Relaxed surfaces of TaP (I41md)

Miller indices refer to the conventional cell with roughly a = 3.3 Å, c = 11.4 Å. A slab's termination, or an adsorbate's site, needn't be the most stable one. Unless it was free, the lattice is the bulk crystal's, which may come from another functional.

A (112) slab (8 P and 8 Ta atoms), relaxed in RPBE with the first 8 atoms held:
16
Lattice="4.7397 0 0 0 6.2057 0 0 0 21.8347" pbc="T T F"
P 3.454 1.33 6.126
P 0.101 4.433 6.126
Ta 1.127 2.215 6.682
Ta 2.428 5.317 6.682
P 1.185 0.413 8.39
P 2.37 3.515 8.39
Ta 3.555 1.293 8.754
Ta 0 4.396 8.754
P 0.032 2.608 10.543
P 3.523 5.711 10.543
Ta 1.168 0.389 11.032
Ta 2.386 3.492 11.032
Ta 4.68 2.601 12.942
Ta 3.614 5.704 12.942
P 2.339 1.701 13.026
P 1.216 4.803 13.026

A (112) slab (8 P and 8 Ta atoms), relaxed in RPBE with the first 8 atoms held:
16
Lattice="4.7397 0 0 0 6.2057 0 0 0 21.8347" pbc="T T F"
P 2.341 1.705 6.357
Ta 4.685 2.608 6.376
P 1.214 4.808 6.357
Ta 3.609 5.711 6.376
Ta 1.185 0.388 8.39
Ta 2.37 3.491 8.39
P 0 2.61 8.754
P 3.555 5.713 8.754
Ta 3.564 1.291 10.624
Ta 4.731 4.394 10.624
P 1.204 0.401 10.937
P 2.351 3.504 10.937
Ta 1.129 2.2 12.665
Ta 2.426 5.302 12.665
P 3.456 1.315 13.234
P 0.099 4.418 13.234

A (112) slab with N added as an adsorbate (1 N, 16 P and 16 Ta atoms), relaxed in RPBE with the first 16 atoms held:
33
Lattice="4.7397 6.2057 0 -4.7397 6.2057 0 0 0 21.8347" pbc="T T F"
P 0.101 4.433 6.126
P -1.286 7.536 6.126
P 3.454 7.536 6.126
P 0.101 10.638 6.126
Ta 1.127 2.215 6.682
Ta -2.312 5.317 6.682
Ta 2.428 5.317 6.682
Ta 1.127 8.42 6.682
P -2.37 3.515 8.39
P 2.37 3.515 8.39
P -3.555 6.618 8.39
P 1.185 6.618 8.39
Ta 0 4.396 8.754
Ta -1.185 7.499 8.754
Ta 3.555 7.499 8.754
Ta 0 10.602 8.754
P -1.221 5.723 10.523
P 0.028 8.81 10.536
P 0.012 2.605 10.589
P 3.552 5.712 10.603
Ta -2.36 3.519 10.978
Ta 2.377 3.489 11.024
Ta -3.562 6.594 11.014
Ta 1.166 6.556 10.998
P 2.28 7.952 12.77
Ta -1.064 5.679 12.919
P -2.303 7.862 12.905
Ta -0.016 8.817 12.934
P -3.445 4.798 12.99
Ta 0 2.411 13.142
P 1.273 4.776 13.077
Ta 3.715 5.878 13.178
N -0.226 0.938 14.4

A (112) slab with N added as an adsorbate (1 N, 16 P and 16 Ta atoms), relaxed in RPBE with the first 16 atoms held:
33
Lattice="4.7397 6.2057 0 -4.7397 6.2057 0 0 0 21.8347" pbc="T T F"
P 0.101 4.433 6.126
P -1.286 7.536 6.126
P 3.454 7.536 6.126
P 0.101 10.638 6.126
Ta 1.127 2.215 6.682
Ta -2.312 5.317 6.682
Ta 2.428 5.317 6.682
Ta 1.127 8.42 6.682
P -2.37 3.515 8.39
P 2.37 3.515 8.39
P -3.555 6.618 8.39
P 1.185 6.618 8.39
Ta 0 4.396 8.754
Ta -1.185 7.499 8.754
Ta 3.555 7.499 8.754
Ta 0 10.602 8.754
P -1.211 5.707 10.533
P 0.04 8.817 10.547
P 0.008 2.606 10.559
P 3.521 5.71 10.553
Ta -2.371 3.498 11.009
Ta 2.37 3.483 11.037
Ta -3.547 6.593 11.012
Ta 1.164 6.59 11.057
Ta -0.053 8.827 12.946
Ta -0.01 2.634 13.002
P -3.473 4.819 12.998
P 1.42 4.858 12.996
Ta -1.046 5.718 12.96
Ta 3.704 5.749 12.961
P -2.391 7.881 13.047
P 2.369 7.929 13.037
N 0.035 4.382 14.055

A (103) slab (6 P and 6 Ta atoms), relaxed in RPBE with the first 7 atoms held:
12
Lattice="3.3515 0 0 -1.6758 7.6268 0 0 0 21.2028" pbc="T T F"
P 0 0.173 6.594
Ta 1.676 2.018 6.574
Ta 1.676 5.39 6.972
P 0 3.644 7.374
Ta 0 7.574 8.72
Ta 1.676 3.209 9.35
P 1.676 5.753 9.352
P 0 1.378 9.922
Ta 0 5.359 11.261
Ta 1.676 0.962 11.702
P 1.676 3.495 11.899
P 1.676 6.906 12.505

A (103) slab (6 P and 6 Ta atoms), relaxed in RPBE with the first 7 atoms held:
12
Lattice="3.3515 0 0 -1.6758 7.6268 0 0 0 21.2028" pbc="T T F"
P 1.676 6.896 6.179
P 1.676 3.502 6.799
Ta 1.676 0.963 6.96
Ta 0 5.361 7.44
P 0 1.388 8.72
Ta 1.676 3.209 9.352
P 1.676 5.753 9.35
Ta 0 7.591 10.025
P 0 3.642 11.316
Ta 1.676 5.394 11.736
P 0 0.178 12.138
Ta 1.676 2.032 12.153

A (103) slab with N added as an adsorbate (1 N, 12 P and 12 Ta atoms), relaxed in RPBE with the first 14 atoms held:
25
Lattice="6.703 0 0 -1.6758 7.6268 0 0 0 21.2028" pbc="T T F"
P 1.676 6.896 6.179
P 5.027 6.896 6.179
P 1.676 3.502 6.799
P 5.027 3.502 6.799
Ta 1.676 0.963 6.96
Ta 5.027 0.963 6.96
Ta 0 5.361 7.44
Ta 3.352 5.361 7.44
P 0 1.388 8.72
P 3.352 1.388 8.72
Ta 1.676 3.209 9.352
Ta 5.027 3.209 9.352
P 1.676 5.753 9.35
P 5.027 5.753 9.35
Ta -0.012 7.589 9.994
Ta 3.365 7.585 9.996
P 3.359 3.59 11.169
P -0.022 3.613 11.472
Ta 1.745 5.359 11.743
Ta 4.947 5.425 11.754
P 3.355 0.181 11.885
P -0.01 0.267 12.169
Ta 1.878 2.135 12.533
Ta 4.807 2.136 12.55
N 3.334 2.378 13.806

A (103) slab with N added as an adsorbate (1 N, 12 P and 12 Ta atoms), relaxed in RPBE with the first 14 atoms held:
25
Lattice="6.703 0 0 -1.6758 7.6268 0 0 0 21.2028" pbc="T T F"
P 1.676 6.896 6.179
P 5.027 6.896 6.179
P 1.676 3.502 6.799
P 5.027 3.502 6.799
Ta 1.676 0.963 6.96
Ta 5.027 0.963 6.96
Ta 0 5.361 7.44
Ta 3.352 5.361 7.44
P 0 1.388 8.72
P 3.352 1.388 8.72
Ta 1.676 3.209 9.352
Ta 5.027 3.209 9.352
P 1.676 5.753 9.35
P 5.027 5.753 9.35
Ta -0.009 7.591 10.044
Ta 3.359 7.612 10.044
P 0.017 3.563 11.171
P 3.316 3.658 11.455
Ta 1.574 5.388 11.736
Ta 5.113 5.298 11.752
P 0 0.043 12.073
P 3.339 0.217 12.125
Ta 1.576 2.029 12.316
Ta 5.102 2.036 12.282
N -0.029 1.31 13.377

A (103) slab (12 P and 12 Ta atoms), relaxed in RPBE with the first 14 atoms held:
24
Lattice="6.703 0 0 -1.6758 7.6268 0 0 0 21.2028" pbc="T T F"
P 1.676 6.896 6.179
P 5.027 6.896 6.179
P 1.676 3.502 6.799
P 5.027 3.502 6.799
Ta 1.676 0.963 6.96
Ta 5.027 0.963 6.96
Ta 0 5.361 7.44
Ta 3.352 5.361 7.44
P 0 1.388 8.72
P 3.352 1.388 8.72
Ta 1.676 3.209 9.352
Ta 5.027 3.209 9.352
P 1.676 5.753 9.35
P 5.027 5.753 9.35
Ta 0 7.592 10.022
Ta 3.351 7.593 10.024
P 0 3.637 11.312
P 3.352 3.638 11.309
Ta 1.675 5.392 11.733
Ta 5.029 5.392 11.734
P -0.001 0.182 12.129
P 3.353 0.18 12.133
Ta 1.677 2.034 12.164
Ta 5.026 2.038 12.171
